Relaxed surfaces of GaSbSi (P41212)

Miller indices refer to the conventional cell with roughly a = 5.6 Å, c = 19.7 Å. A slab's termination, or an adsorbate's site, needn't be the most stable one. Unless it was free, the lattice is the bulk crystal's, which may come from another functional.

A (104) slab (24 Ga, 24 Sb and 24 Si atoms), relaxed in r2SCAN:
72
Lattice="5.6322 0 0 0 30.0179 0 0 0 23.6265" pbc="T T F"
Sb 2.948 2.172 6.833
Sb 2.982 16.928 6.761
Sb 2.635 24.544 6.756
Sb 2.701 9.509 6.988
Si 1.988 14.525 7.128
Si 3.567 7.057 7.302
Ga 3.327 22.199 7.706
Ga 2.362 29.815 7.765
Ga 1.085 18.232 8.06
Ga 4.529 25.779 8.149
Si 1.2 3.413 8.212
Si 4.427 10.944 8.155
Ga 3.695 13.209 8.256
Ga 1.889 5.695 8.398
Si 1.793 20.53 8.525
Si 3.868 28.084 8.571
Si 4.676 17.107 8.781
Si 0.97 24.648 8.807
Ga 4.775 2.338 8.9
Ga 0.798 9.778 8.948
Sb 0.126 14.767 8.927
Sb 5.481 7.289 9.009
Sb 5.595 22.266 9.058
Sb 0.06 29.828 9.09
Sb 2.867 12.615 10.817
Sb 2.762 5.2 10.916
Ga 3.634 17.531 10.927
Sb 2.789 20.082 10.9
Ga 2.045 25.1 10.936
Sb 2.887 27.649 10.94
Si 3.68 2.788 11.017
Si 1.932 10.224 11.048
Si 4.718 6.828 11.451
Ga 0.845 14.276 11.481
Si 0.948 29.323 11.455
Ga 4.784 21.755 11.56
Ga 1.968 1.402 12.066
Ga 3.661 8.881 12.146
Si 1.902 16.329 12.175
Si 3.764 23.851 12.172
Si 4.748 12.933 12.578
Si 0.864 20.369 12.61
Sb 5.605 3.074 12.726
Ga 0.818 5.626 12.7
Sb 5.578 17.957 12.71
Sb 0.071 25.525 12.687
Ga 4.861 28.074 12.69
Sb 0.051 10.541 12.81
Sb 2.876 23.346 14.536
Sb 2.779 0.89 14.568
Sb 2.665 15.868 14.618
Sb 2.942 8.39 14.699
Ga 3.614 13.379 14.678
Ga 1.959 20.819 14.727
Si 1.86 6.049 14.846
Si 3.786 28.526 14.819
Si 4.609 2.627 15.102
Si 1.052 25.09 15.056
Ga 4.705 17.462 15.228
Ga 0.879 9.948 15.371
Si 4.016 19.743 15.415
Si 1.611 12.212 15.472
Ga 1.713 27.395 15.478
Ga 3.901 4.925 15.566
Ga 0.511 0.957 15.92
Ga 5.178 23.359 15.861
Si 0.751 16.099 16.325
Si 4.804 8.631 16.499
Sb 5.517 13.648 16.639
Sb 0.132 20.984 16.793
Sb 0.166 6.228 16.866
Sb 5.451 28.631 16.871

A (112) slab (24 Ga, 24 Sb and 24 Si atoms), relaxed in r2SCAN:
72
Lattice="7.9651 0 0 0 21.3769 0 0 0 23.8818" pbc="T T F"
Sb 3.92 14.617 6.906
Sb 4.081 3.893 7.047
Sb 0.073 14.611 6.977
Sb 7.899 3.928 7.076
Si 4.632 21.26 7.454
Si 2.057 4.992 7.916
Ga 5.945 15.896 7.86
Si 5.964 7.29 8.188
Si 3.253 10.733 8.188
Ga 6.839 0.295 8.272
Ga 3.233 1.675 8.383
Ga 4.796 12.573 8.4
Si 2.022 15.476 8.431
Si 0.711 1.867 8.461
Ga 0.908 10.874 8.485
Si 7.247 12.636 8.469
Ga 2.053 17.826 8.491
Ga 5.964 4.932 8.652
Sb 7.924 19.284 9.103
Sb 0.013 8.483 9.219
Sb 3.976 8.513 9.181
Sb 4.046 19.358 9.156
Si 5.967 17.657 9.441
Ga 2.005 6.773 9.481
Ga 1.994 14.933 10.837
Sb 3.961 2.392 10.916
Sb 7.956 2.389 10.942
Si 5.966 4.021 10.932
Sb 0.012 13.167 10.922
Sb 4 13.183 10.902
Ga 5.986 16.64 11.646
Si 0.68 19.848 11.554
Ga 3.146 19.984 11.622
Si 7.311 9.126 11.654
Ga 4.849 9.256 11.695
Si 1.994 5.928 11.752
Si 5.977 14.266 12.13
Ga 2.003 3.554 12.236
Ga 0.866 10.938 12.186
Si 3.329 11.068 12.228
Ga 7.129 0.21 12.26
Si 4.662 0.346 12.328
Si 1.983 16.173 12.949
Sb 3.974 17.805 12.94
Ga 5.977 5.261 13.044
Sb 0.018 7.011 12.98
Sb 3.995 7.027 12.96
Sb 7.944 17.803 12.966
Si 1.984 2.537 14.441
Ga 5.988 13.421 14.401
Sb 0.064 0.836 14.726
Sb 3.996 11.711 14.662
Sb 7.958 11.681 14.701
Sb 3.941 0.91 14.779
Ga 1.982 15.262 15.23
Ga 6.035 2.368 15.391
Si 3.264 7.559 15.413
Ga 4.891 9.32 15.396
Si 4.694 18.327 15.421
Si 6.005 4.718 15.451
Ga 0.813 7.621 15.482
Ga 7.215 18.519 15.499
Ga 2.856 19.899 15.61
Si 7.235 9.461 15.694
Si 1.982 12.904 15.694
Ga 1.962 4.298 16.022
Si 6.039 15.202 15.966
Si 0.649 20.311 16.428
Sb 0.099 16.301 16.835
Sb 3.917 16.266 16.806
Sb 4.056 5.583 16.905
Sb 7.902 5.577 16.976

A (001) slab (8 Ga, 8 Sb and 8 Si atoms), relaxed in r2SCAN:
24
Lattice="5.6322 0 0 0 5.6322 0 0 0 32.3497" pbc="T T F"
Si 4.529 3.894 6.927
Ga 0.502 2.295 7.726
Sb 2.893 2.827 8.73
Sb 5.578 5.532 8.706
Si 1.912 4.694 10.213
Ga 3.655 0.794 10.332
Ga 0.879 3.573 12.094
Si 4.776 1.829 12.213
Sb 2.858 2.726 13.69
Sb 0.066 5.543 13.697
Si 3.783 4.641 15.175
Ga 2.048 0.753 15.291
Ga 4.879 3.585 17.059
Si 0.991 1.849 17.175
Sb 2.906 2.774 18.66
Sb 0.089 5.566 18.652
Si 3.803 0.856 20.136
Ga 2.059 4.753 20.255
Ga 4.838 1.977 22.018
Si 0.939 3.72 22.137
Sb 0.1 0.054 23.644
Sb 2.806 2.74 23.62
Ga 3.337 5.13 24.624
Si 1.738 1.103 25.423

A (100) slab (16 Ga, 16 Sb and 16 Si atoms), relaxed in r2SCAN with the first 20 atoms held:
48
Lattice="5.6322 0 0 0 19.8376 0 0 0 25.5633" pbc="T T F"
Sb 5.599 2.481 10.899
Sb 5.62 7.437 10.921
Sb 0.033 12.4 10.876
Sb 0.012 17.356 10.854
Ga 3.626 0.884 11.711
Ga 1.992 15.762 11.697
Si 1.904 5.96 11.819
Si 3.747 10.92 11.8
Si 0.931 13.877 12.791
Si 4.72 18.837 12.772
Ga 0.81 4.075 12.88
Ga 4.808 9.035 12.893
Sb 2.783 2.478 13.692
Sb 2.828 7.441 13.737
Sb 2.849 12.397 13.715
Sb 2.804 17.36 13.67
Ga 4.822 13.994 14.527
Ga 0.824 18.954 14.513
Si 4.701 3.959 14.616
Si 0.912 8.918 14.635
Sb 3.052 2.148 7.749
Sb 3.069 11.876 7.667
Sb 2.665 7.485 7.784
Sb 2.697 17.551 7.755
Ga 4.403 9.575 8.13
Si 4.109 19.591 8.441
Ga 1.362 4.466 8.472
Si 4.577 3.903 9.006
Ga 0.783 19.053 8.995
Si 0.951 8.936 9.073
Ga 4.141 13.762 9.162
Si 3.578 16.056 9.813
Si 2.011 1.053 9.91
Ga 3.487 5.951 9.894
Ga 2.077 10.866 9.982
Si 3.903 15.992 15.53
Si 1.803 1.091 15.611
Ga 3.654 5.836 15.637
Ga 1.754 10.86 15.702
Si 1.409 5.336 16.376
Ga 4.157 0.494 16.459
Sb 0.215 2.899 16.741
Sb 5.582 7.399 16.701
Sb 5.523 12.564 16.683
Sb 5.601 17.544 16.702
Ga 1.92 15.582 16.861
Si 3.018 12.179 17.249
Si 1.632 13.662 18.296

A (100) slab (16 Ga, 16 Sb and 16 Si atoms), relaxed in r2SCAN with the first 20 atoms held:
48
Lattice="5.6322 0 0 0 19.8376 0 0 0 25.5633" pbc="T T F"
Sb 5.599 2.481 10.899
Sb 5.62 7.437 10.921
Sb 0.033 12.4 10.876
Sb 0.012 17.356 10.854
Ga 3.626 0.884 11.711
Ga 1.992 15.762 11.697
Si 1.904 5.96 11.819
Si 3.747 10.92 11.8
Si 0.931 13.877 12.791
Si 4.72 18.837 12.772
Ga 0.81 4.075 12.88
Ga 4.808 9.035 12.893
Sb 2.783 2.478 13.692
Sb 2.828 7.441 13.737
Sb 2.849 12.397 13.715
Sb 2.804 17.36 13.67
Ga 4.822 13.994 14.527
Ga 0.824 18.954 14.513
Si 4.701 3.959 14.616
Si 0.912 8.918 14.635
Sb 3.044 2.102 7.724
Sb 3.077 11.864 7.679
Sb 2.699 17.534 7.745
Sb 2.676 7.502 7.772
Ga 4.411 9.561 8.138
Si 4.1 19.57 8.469
Ga 1.411 4.338 8.68
Si 4.558 3.893 8.979
Ga 0.786 19.038 8.974
Si 0.962 8.941 9.079
Ga 4.145 13.76 9.157
Si 3.581 16.058 9.808
Si 2.017 1.035 9.906
Ga 3.473 5.967 9.88
Ga 2.079 10.87 9.986
Si 3.914 15.999 15.532
Si 1.799 1.1 15.626
Ga 3.659 5.837 15.642
Ga 1.752 10.862 15.698
Ga 4.202 0.494 16.328
Si 1.416 5.347 16.38
Sb 5.585 7.402 16.708
Sb 5.521 12.57 16.677
Sb 5.625 17.54 16.697
Sb 0.207 2.922 16.751
Ga 1.937 15.572 16.874
Si 3.026 12.172 17.251
Si 1.634 13.656 18.308

A (103) slab (24 Ga, 24 Sb and 24 Si atoms), relaxed in r2SCAN:
72
Lattice="5.6322 0 0 0 26.0581 0 0 0 27.0902" pbc="T T F"
Sb 2.744 4.217 6.82
Sb 3.039 22.565 7.598
Si 3.742 7.977 7.812
Ga 3.343 1.967 7.966
Ga 4.652 5.739 8.046
Si 1.95 20.182 8.01
Sb 0.296 9.519 8.09
Ga 1.151 24.04 8.72
Si 1.019 4.468 8.772
Si 1.831 0.33 8.911
Ga 4.525 11.512 8.86
Sb 2.586 15.406 9.204
Sb 0.018 2.117 9.265
Ga 3.731 19.162 9.339
Si 4.74 22.978 9.572
Sb 0.209 20.665 9.952
Si 3.365 13.102 10.156
Sb 2.949 7.682 10.301
Si 4.323 17.029 10.268
Si 0.962 9.39 10.624
Ga 2.062 5.192 10.822
Ga 0.738 15.827 11.148
Sb 2.836 0.175 11.317
Ga 1.847 11.547 11.262
Sb 5.505 13.347 11.608
Ga 3.675 23.699 11.628
Ga 4.831 1.953 11.802
Ga 4.856 8.35 12.03
Si 3.785 4.106 12.203
Sb 2.999 18.601 12.234
Sb 0.071 5.837 12.48
Ga 0.91 20.481 12.521
Si 0.938 0.664 13.006
Si 1.932 22.631 13.009
Si 1.991 16.427 13.175
Sb 5.617 24.322 13.34
Sb 2.801 11.483 13.75
Si 4.807 19.378 13.916
Si 3.754 9.083 14.084
Si 4.748 13.175 14.081
Sb 2.887 3.911 14.61
Ga 3.726 15.325 14.569
Si 0.969 5.641 14.887
Sb 0.182 17.204 14.856
Ga 2.04 1.398 15.061
Ga 2.015 7.795 15.288
Ga 0.859 12.106 15.462
Sb 2.689 22.458 15.482
Sb 0.02 9.573 15.773
Ga 4.664 24.258 15.828
Ga 3.554 19.979 15.942
Ga 4.878 4.555 16.268
Si 3.778 0.358 16.466
Sb 0.132 2.065 16.789
Si 1.507 18.776 16.823
Si 0.549 22.704 16.934
Sb 3.025 15.14 17.139
Si 1.923 12.827 17.518
Sb 2.834 7.63 17.825
Ga 0.915 16.644 17.752
Sb 5.402 20.4 17.887
Si 4.647 9.417 18.18
Ga 1.709 24.293 18.23
Si 3.835 5.28 18.318
Ga 3.967 11.766 18.37
Sb 3.112 0.228 19.001
Ga 1.836 4.009 19.044
Ga 0.527 7.781 19.124
Si 4.766 15.623 19.08
Si 0.926 1.771 19.278
Sb 0.223 13.24 19.492
Sb 5.56 5.53 20.27

A (111) slab (24 Ga, 24 Sb and 24 Si atoms), relaxed in r2SCAN with the first 27 atoms held:
72
Lattice="7.9651 0 0 3.9826 20.2334 0 0 0 26.0096" pbc="T T F"
Sb 4.014 11.371 11.045
Sb 7.98 11.364 11.06
Ga 1.981 7.91 11.187
Si 0.688 2.708 11.307
Ga 3.147 2.822 11.334
Ga 5.984 9.643 11.535
Ga 5.984 17.964 11.5
Ga 7.129 4.551 11.701
Si 4.67 4.665 11.728
Ga 9.947 19.697 11.848
Sb 4.014 16.236 11.99
Sb 7.98 16.242 11.975
Sb 3.967 0.868 12.95
Sb 7.933 0.868 12.967
Si 9.97 17.549 12.971
Si 3.295 12.427 13.286
Ga 8.801 12.543 13.305
Si 5.96 19.512 13.365
Si 1.978 7.311 13.575
Ga 4.819 14.28 13.634
Si 7.277 14.395 13.654
Sb 3.967 5.721 13.989
Sb 7.933 5.721 13.972
Si 5.987 9.274 13.969
Sb 7.997 10.587 14.949
Sb 3.998 10.58 14.965
Ga 5.964 7.126 15.092
Si 4.571 3.421 7.009
Sb 7.269 12.201 7.04
Si 8.553 5.669 7.709
Ga 7.698 8.013 7.724
Ga 6.747 4.046 7.848
Sb 4.068 16.934 7.801
Sb 7.902 16.903 7.754
Ga 3.015 5.074 7.958
Ga 8.677 10.283 7.971
Ga 9.929 18.361 8.351
Ga 1.996 0.163 8.622
Sb 3.993 1.792 8.99
Sb 7.907 1.778 8.956
Si 6.008 18.078 9.055
Si 7.371 13.247 9.363
Si 5.964 0.189 9.518
Si 6.035 8.071 9.617
Ga 8.789 15.18 9.638
Si 3.298 15.271 9.65
Ga 4.997 13.549 9.789
Sb 3.963 6.53 10.02
Si 9.94 10.057 10.068
Sb 8.014 6.448 10.159
Si 4.606 2.036 15.348
Ga 7.144 2.064 15.345
Ga 1.927 8.786 15.437
Ga 9.937 16.988 15.379
Si 8.629 3.999 15.778
Ga 5.966 19.072 15.776
Ga 3.183 4.078 15.968
Sb 8.021 15.245 16.011
Sb 3.93 15.274 15.998
Si 5.972 16.734 16.35
Si 9.985 19.079 16.507
Sb 3.931 0.153 17.048
Sb 0.053 0.127 17.086
Ga 4.932 11.951 17.063
Ga 9.063 12.886 17.243
Si 6.026 7.004 17.449
Si 7.272 11.178 17.381
Si 1.577 7.453 17.47
Sb 8.014 5.354 17.927
Si 3.324 13.576 17.937
Sb 3.694 5.945 18.221
Sb 7.529 8.856 18.756

A (111) slab (24 Ga, 24 Sb and 24 Si atoms), relaxed in r2SCAN with the first 27 atoms held:
72
Lattice="7.9651 0 0 3.9826 20.2334 0 0 0 26.0096" pbc="T T F"
Sb 4.014 11.371 11.045
Sb 7.98 11.364 11.06
Ga 1.981 7.91 11.187
Si 0.688 2.708 11.307
Ga 3.147 2.822 11.334
Ga 5.984 9.643 11.535
Ga 5.984 17.964 11.5
Ga 7.129 4.551 11.701
Si 4.67 4.665 11.728
Ga 9.947 19.697 11.848
Sb 4.014 16.236 11.99
Sb 7.98 16.242 11.975
Sb 3.967 0.868 12.95
Sb 7.933 0.868 12.967
Si 9.97 17.549 12.971
Si 3.295 12.427 13.286
Ga 8.801 12.543 13.305
Si 5.96 19.512 13.365
Si 1.978 7.311 13.575
Ga 4.819 14.28 13.634
Si 7.277 14.395 13.654
Sb 3.967 5.721 13.989
Sb 7.933 5.721 13.972
Si 5.987 9.274 13.969
Sb 7.997 10.587 14.949
Sb 3.998 10.58 14.965
Ga 5.964 7.126 15.092
Si 4.561 3.418 6.995
Sb 7.477 12.277 6.979
Si 8.534 5.685 7.698
Ga 7.678 8.031 7.732
Sb 7.894 16.904 7.745
Ga 6.737 4.049 7.838
Sb 4.06 16.938 7.798
Ga 3.001 5.071 7.943
Ga 8.727 10.27 7.975
Ga 9.919 18.367 8.346
Ga 1.99 0.166 8.619
Sb 3.988 1.797 8.986
Sb 7.901 1.783 8.952
Si 6.002 18.08 9.054
Si 7.364 13.232 9.342
Si 5.958 0.191 9.517
Si 6.02 8.07 9.62
Ga 8.778 15.183 9.633
Si 3.29 15.28 9.651
Ga 4.979 13.551 9.772
Sb 3.953 6.522 10.015
Si 1.982 10.057 10.084
Sb 8.005 6.456 10.157
Si 4.61 2.039 15.35
Ga 7.145 2.064 15.353
Ga 1.929 8.789 15.435
Ga 9.941 16.99 15.383
Si 8.633 4 15.777
Ga 5.969 19.067 15.778
Ga 3.184 4.078 15.964
Sb 3.948 15.286 15.992
Sb 8.008 15.262 16.006
Si 5.974 16.751 16.45
Si 9.99 19.084 16.507
Sb 3.932 0.159 17.046
Sb 0.059 0.134 17.087
Ga 4.933 11.961 17.061
Ga 9.06 12.909 17.224
Si 6.029 7.011 17.449
Si 7.276 11.194 17.375
Si 1.577 7.461 17.467
Sb 8.018 5.359 17.926
Si 3.319 13.585 17.92
Sb 3.694 5.947 18.212
Sb 7.529 8.87 18.749

A (110) slab (24 Ga, 24 Sb and 24 Si atoms), relaxed in r2SCAN with the first 24 atoms held:
72
Lattice="7.9651 0 0 0 19.8376 0 0 0 25.0857" pbc="T T F"
Ga 5.964 0.884 11.123
Ga 2.001 18.954 11.123
Si 1.978 8.918 11.271
Si 5.987 10.92 11.271
Sb 3.967 2.478 11.927
Sb 7.933 2.481 11.943
Sb 0.032 17.356 11.943
Sb 3.998 17.36 11.927
Sb 3.967 7.441 11.99
Sb 7.933 7.437 11.974
Sb 0.032 12.4 11.974
Sb 3.998 12.397 11.99
Si 1.978 1.001 12.646
Si 5.987 18.837 12.646
Ga 5.964 9.035 12.794
Ga 2.001 10.803 12.794
Si 4.67 3.959 13.936
Ga 7.129 4.075 13.94
Ga 0.836 15.762 13.94
Si 3.295 15.879 13.936
Ga 3.147 5.843 13.96
Si 0.688 5.96 13.963
Si 7.277 13.877 13.963
Ga 4.819 13.994 13.96
Sb 4.036 2.644 7.712
Sb 3.929 17.193 7.712
Sb 7.896 2.606 7.781
Sb 0.024 7.306 7.793
Sb 3.949 7.338 7.847
Sb 4.016 12.499 7.847
Sb 7.941 12.531 7.793
Sb 0.069 17.232 7.781
Ga 2.023 1.053 8.038
Ga 5.942 18.784 8.038
Si 6.014 8.742 8.205
Si 1.951 11.096 8.205
Si 5.934 1.209 8.721
Si 2.031 18.629 8.721
Ga 1.956 8.804 8.827
Ga 6.009 11.033 8.827
Si 0.674 3.935 9.892
Ga 3.153 4.018 9.856
Ga 7.125 5.851 9.914
Si 4.635 5.953 9.94
Si 3.33 13.885 9.94
Ga 0.84 13.987 9.914
Ga 4.812 15.819 9.856
Si 7.291 15.902 9.892
Ga 2.002 0.948 15.08
Ga 5.963 18.889 15.08
Si 6.007 8.768 15.212
Si 1.958 11.07 15.212
Sb 3.958 2.493 15.977
Sb 0.093 2.573 16.01
Sb 4.007 17.344 15.977
Sb 7.873 17.264 16.01
Sb 4.075 7.288 16.082
Sb 7.948 7.342 16.097
Sb 0.017 12.496 16.097
Sb 3.89 12.55 16.082
Ga 2.059 8.92 16.17
Ga 5.906 10.917 16.17
Si 6.032 1.076 16.319
Si 1.933 18.762 16.319
Ga 3.025 4.48 17.623
Ga 4.941 15.357 17.623
Ga 6.953 5.345 17.696
Ga 1.012 14.493 17.696
Si 0.791 3.814 18.196
Si 7.174 16.024 18.196
Si 4.738 6.062 18.305
Si 3.227 13.776 18.305

A (210) slab (40 Ga, 40 Sb and 40 Si atoms), relaxed in r2SCAN:
120
Lattice="12.5939 0 0 0 19.8376 0 0 0 26.9439" pbc="T T F"
Sb 11.229 2.379 6.917
Sb 11.399 18.26 7.147
Si 6.726 13.816 7.343
Si 7.837 6.363 7.714
Ga 8.254 12.037 7.774
Si 10.022 0.48 7.898
Sb 2.446 7.499 8.061
Si 4.645 9.003 8.102
Sb 1.948 1.634 8.168
Sb 2.384 17.175 8.162
Ga 6.96 4.326 8.317
Sb 2.034 11.944 8.294
Ga 8.171 15.404 8.408
Si 10.42 16.316 8.732
Si 0.726 19.134 8.808
Ga 9.715 5.586 9.036
Ga 4.366 18.558 9.012
Si 11.321 3.797 9.092
Ga 1.107 9.562 9.061
Sb 6.208 7.449 9.522
Ga 11.723 14.434 9.604
Sb 6.242 2.19 9.651
Sb 6.088 12.577 9.672
Sb 6.522 17.185 9.713
Ga 8.541 0.689 9.791
Si 3.915 0.923 9.781
Ga 1.127 3.787 9.781
Ga 4.005 10.678 9.755
Si 8.204 11.001 9.906
Si 1.403 13.738 10.102
Si 2.464 5.894 10.168
Ga 2.726 15.777 10.459
Sb 10.105 7.544 10.825
Sb 10.119 12.519 10.859
Sb 10.068 2.487 10.958
Si 12.262 8.986 10.969
Ga 12.362 19.008 11.022
Ga 4.778 5.756 11.096
Ga 7.848 8.908 11.065
Sb 10.256 17.391 11.097
Si 8.006 18.681 11.199
Si 5.026 15.876 11.41
Si 6.253 3.883 11.684
Ga 6.473 14.026 11.894
Sb 1.251 7.283 12.078
Si 3.366 10.919 12.149
Ga 3.371 0.866 12.164
Sb 1.286 2.542 12.184
Si 11.786 1.09 12.332
Ga 11.724 10.899 12.345
Sb 1.295 12.457 12.326
Sb 1.333 17.267 12.265
Ga 8.584 4.11 12.456
Si 8.823 13.912 12.622
Si 10.048 5.982 12.916
Ga 10.304 15.728 13.205
Sb 4.993 7.325 13.336
Si 7.092 8.83 13.381
Ga 2.884 8.922 13.448
Sb 5.02 2.452 13.47
Sb 5.055 12.371 13.474
Ga 7.191 18.841 13.496
Sb 5.083 17.244 13.608
Si 2.983 18.749 13.563
Ga 12.365 5.809 13.739
Si 0.027 15.901 14.028
Si 1.252 3.994 14.322
Ga 1.491 14.028 14.488
Ga 10.945 0.98 14.599
Sb 8.78 2.538 14.618
Si 10.883 11.008 14.612
Sb 8.742 7.348 14.679
Si 6.709 1.001 14.795
Ga 6.704 10.785 14.78
Sb 8.789 12.46 14.76
Sb 8.824 17.202 14.866
Ga 3.602 4.108 15.05
Si 3.822 13.802 15.26
Si 5.049 5.957 15.534
Si 2.069 8.762 15.744
Sb 12.413 7.472 15.847
Ga 5.297 15.675 15.848
Ga 10.307 9.089 15.922
Ga 2.228 18.827 15.879
Sb 0.007 12.406 15.986
Si 10.407 18.905 15.975
Sb 12.55 2.6 16.085
Sb 12.564 17.463 16.119
Ga 7.35 5.859 16.485
Si 8.672 3.819 16.841
Si 7.611 15.813 16.776
Si 1.872 1.082 17.038
Ga 6.07 0.76 17.189
Sb 3.553 7.267 17.231
Ga 1.534 10.608 17.153
Si 6.161 10.842 17.163
Ga 8.948 13.706 17.163
Sb 3.987 2.658 17.271
Ga 10.946 4.516 17.34
Sb 3.833 12.108 17.293
Sb 3.867 17.368 17.422
Ga 5.709 8.639 17.932
Si 11.348 13.716 17.852
Ga 0.36 15.504 17.908
Ga 8.969 19.48 17.883
Si 9.349 9.215 18.136
Si 12.249 6.397 18.212
Ga 1.904 5.485 18.536
Sb 8.041 2.025 18.65
Ga 3.115 14.245 18.627
Sb 7.692 7.256 18.782
Sb 8.128 11.553 18.776
Si 5.43 18.922 18.841
Sb 7.629 17.418 18.883
Si 0.054 10.399 19.046
Ga 1.821 2.118 19.17
Si 2.238 16.282 19.23
Si 3.349 3.897 19.601
Sb 11.27 8.341 19.797
Sb 11.44 12.298 20.027

A (102) slab (24 Ga, 24 Sb and 24 Si atoms), relaxed in r2SCAN with the first 24 atoms held:
72
Lattice="5.6322 0 0 0 22.8126 0 0 0 28.1478" pbc="T T F"
Si 3.728 8.706 12.038
Ga 3.64 19.951 12.085
Ga 0.824 11.91 12.621
Si 0.912 0.342 12.669
Si 0.931 5.565 13.515
Ga 1.992 7.745 13.494
Sb 0.012 9.547 13.548
Sb 2.849 3.822 13.587
Sb 2.783 15.24 13.567
Ga 0.81 17.03 13.649
Sb 5.62 20.921 13.606
Si 1.904 19.193 13.657
Ga 2.006 1.458 14.522
Si 1.885 13.009 14.503
Ga 4.822 4.81 15.082
Si 4.701 16.071 15.101
Si 4.72 9.887 15.947
Sb 0.033 2.446 16.017
Sb 2.804 8.16 15.998
Ga 3.626 12.05 15.955
Sb 5.599 13.84 16.038
Si 3.747 0.702 16.09
Sb 2.828 19.533 16.056
Ga 4.808 21.336 16.11
Si 3.106 12.202 7.149
Si 1.643 2.838 7.668
Ga 3.131 0.971 7.918
Ga 1.83 13.934 8.218
Sb 2.994 6.69 8.418
Sb 2.987 17.976 8.351
Ga 1.782 10.632 8.481
Sb 5.31 12.365 8.543
Si 1.723 21.949 8.709
Sb 0.031 1.113 8.759
Si 1.255 8.381 9.08
Ga 1.076 19.657 9.155
Ga 2.194 4.347 9.534
Si 2.094 15.876 9.6
Ga 4.84 7.571 10.19
Si 4.672 18.766 10.216
Sb 0.128 5.203 11.072
Sb 2.741 10.897 11.086
Si 4.693 12.628 11.051
Ga 3.702 14.825 11.101
Sb 0.065 16.57 11.101
Sb 2.793 22.307 11.107
Si 3.79 3.542 11.22
Ga 4.804 1.358 11.258
Si 3.829 5.961 16.958
Ga 3.739 17.188 17.003
Ga 0.816 9.203 17.522
Si 0.907 20.404 17.572
Si 0.95 2.843 18.396
Sb 2.829 1.093 18.499
Ga 2.205 4.953 18.545
Sb 0.149 6.796 18.484
Sb 2.753 12.522 18.477
Ga 0.802 14.297 18.488
Sb 0.191 18.096 18.51
Si 2.127 16.31 18.652
Si 1.625 10.414 19.449
Ga 1.799 21.619 19.458
Ga 4.793 2.212 19.969
Si 4.634 13.569 19.964
Si 4.023 6.793 20.336
Ga 3.589 9.304 20.459
Si 3.806 20.749 20.504
Ga 4.239 18.315 20.607
Sb 3.262 4.447 21.045
Sb 3.178 15.814 21.026
Sb 5.453 11.216 21.222
Sb 5.53 22.502 21.227

A (101) slab (16 Ga, 16 Sb and 16 Si atoms), relaxed in r2SCAN with the first 21 atoms held:
48
Lattice="5.6322 0 0 0 20.6216 0 0 0 24.6102" pbc="T T F"
Si 4.701 1.251 10.268
Sb 0.012 15.167 10.309
Sb 2.828 4.841 10.373
Si 1.885 18.757 10.414
Ga 1.992 13.403 10.684
Si 0.931 11.291 11.222
Si 0.912 6.017 11.641
Sb 2.849 9.615 11.706
Sb 5.599 19.929 11.707
Ga 3.64 2.766 11.835
Ga 3.626 18.17 12.052
Si 4.72 16.067 12.558
Ga 4.822 10.93 12.924
Sb 2.804 14.401 13.018
Sb 5.62 4.069 13.081
Ga 2.006 7.541 13.176
Si 1.904 2.403 13.542
Ga 0.81 0.3 14.048
Ga 0.824 15.704 14.265
Sb 0.033 8.855 14.394
Sb 2.783 19.163 14.393
Sb 2.688 16.191 7.421
Sb 0.364 6.216 7.524
Ga 0.035 13.178 7.744
Si 2.089 4.211 7.917
Ga 1.67 8.342 8.425
Si 4.162 18.038 8.389
Sb 3.031 20.416 8.686
Sb 0 10.446 8.872
Si 3.588 14.135 8.933
Ga 0.596 2.741 9.029
Ga 0.756 17.269 8.954
Si 3.812 8.69 9.547
Ga 4.895 6.581 9.946
Si 3.89 12.582 14.486
Si 3.69 7.203 14.862
Ga 4.826 5.169 15.308
Ga 2.291 11.119 15.659
Si 1.878 17.219 15.762
Si 4.821 20.22 15.775
Sb 2.877 3.397 15.878
Sb 5.383 13.99 16.119
Si 1.366 5.422 16.298
Ga 4.077 16.348 16.481
Ga 2.737 0.613 16.832
Si 0.835 9.57 16.795
Sb 2.594 7.552 17.195
Sb 0.105 18.296 17.362
